Relaxed surfaces of Pt6AsSbTe2 (P21/m)

Miller indices refer to the conventional cell with roughly a = 6.7 Å, b = 3.8 Å, c = 15.9 Å, beta = 98.0°. A slab's termination, or an adsorbate's site, needn't be the most stable one. Unless it was free, the lattice is the bulk crystal's, which may come from another functional.

A (001) slab (2 As, 12 Pt, 2 Sb and 4 Te atoms), relaxed in r2SCAN+D4:
20
Lattice="3.8351 0 0 0 6.6395 0 0 0 27.1764" pbc="T T F"
Te 2.876 1.57 7.125
Te 0.959 5.02 7.211
Pt 0.959 2.731 8.37
Pt 2.876 6.077 8.589
Pt 2.876 3.714 9.989
Pt 0.959 0.669 10.065
Sb 0.959 4.992 11.406
As 2.876 1.641 11.562
Pt 0.959 0.609 12.824
Pt 2.876 3.803 12.771
Pt 0.959 2.837 14.406
Pt 2.876 6.031 14.352
As 0.959 4.998 15.614
Sb 2.876 1.648 15.77
Pt 2.876 5.971 17.111
Pt 0.959 2.926 17.187
Pt 0.959 0.563 18.587
Pt 2.876 3.908 18.806
Te 2.876 1.62 19.965
Te 0.959 5.07 20.051
